Relaxed point defects in SbBi3Y4 (Pm-3m)

Each is one defect in a periodic cell, named by the atoms that it adds and removes. Nearby atoms may have rearranged, and its site needn't be the most stable one. Unless it was free, the lattice is the bulk crystal's, which may come from another functional.

One interstitial H atom (Bi12HSb4Y16), relaxed in r2SCAN+rVV10 with the lattice free:
33
Lattice="-6.2639 -6.2644 -6.2639 -6.2644 -6.2639 6.2639 -6.2639 6.2639 6.2644" pbc="T T T"
Y -6.341 -6.261 -3.156
Y -9.406 -9.375 -3.062
Y -12.518 -9.45 -0.002
Y -9.331 -6.263 -0.002
Bi -9.476 -3.132 -0.024
Y -6.341 -3.109 -0.004
Sb -6.28 0.027 0.049
Sb -12.42 -6.361 0.096
Bi -3.256 -2.996 0.119
Bi -12.54 -3.132 3.04
Bi -9.52 -0.12 2.996
Y -15.578 -9.375 3.11
Bi -12.444 -9.396 3.131
Bi -9.385 -6.337 3.131
Y -6.256 -6.176 3.108
Y -9.406 -3.203 3.11
Bi -6.276 -3.04 3.131
Bi -3.212 0.024 3.131
Y -12.518 -6.263 3.186
Y -6.405 0.153 3.255
Y -9.244 2.992 3.272
H -7.853 1.6 4.664
Y -9.261 0.153 6.111
Y -6.405 3.008 6.111
Y -15.672 -6.261 6.175
Y -12.52 -3.109 6.175
Bi -9.385 -3.04 6.24
Sb -12.467 0.027 6.236
Sb -6.28 6.214 6.236
Y -9.408 -6.176 6.26
Bi -15.649 -3.132 6.337
Bi -12.397 -2.996 9.26
Bi -9.385 0.024 9.304
